Relaxed structures: Cu10Sb3 with Pb on 1 of 6 Sb sites

The cell and atoms relaxed within their starting symmetry. The learned potential PET-MAD chose the sites of any additives.

The crystal (Cu20PbSb5), relaxed in r2SCAN:
{"group": "Pm", "cell": {"a": 10.084, "b": 4.225, "c": 10.103, "beta": 119.93}, "sites": [["Cu", "1a", 0.0381, 0, 0.8755], ["Cu", "1a", 0.1019, 0, 0.1491], ["Cu", "1a", 0.2032, 0, 0.514], ["Cu", "1a", 0.3104, 0, 0.8009], ["Cu", "1a", 0.4543, 0, 0.4125], ["Cu", "1a", 0.4892, 0, 0.6879], ["Cu", "1a", 0.5878, 0, 0.0371], ["Cu", "1a", 0.675, 0, 0.3335], ["Cu", "1a", 0.8216, 0, 0.9436], ["Cu", "1a", 0.9763, 0, 0.5667], ["Cu", "1b", 0.0276, 0.5, 0.4539], ["Cu", "1b", 0.1515, 0.5, 0.0386], ["Cu", "1b", 0.3343, 0.5, 0.6704], ["Cu", "1b", 0.4234, 0.5, 0.9875], ["Cu", "1b", 0.514, 0.5, 0.2942], ["Cu", "1b", 0.5629, 0.5, 0.5791], ["Cu", "1b", 0.7149, 0.5, 0.2115], ["Cu", "1b", 0.7949, 0.5, 0.4953], ["Cu", "1b", 0.8734, 0.5, 0.8298], ["Cu", "1b", 0.9399, 0.5, 0.1075], ["Pb", "1b", 0.2551, 0.5, 0.3607], ["Sb", "1a", 0.3578, 0, 0.1108], ["Sb", "1a", 0.7442, 0, 0.6346], ["Sb", "1a", 0.9059, 0, 0.2637], ["Sb", "1b", 0.114, 0.5, 0.7504], ["Sb", "1b", 0.6285, 0.5, 0.8909]]}
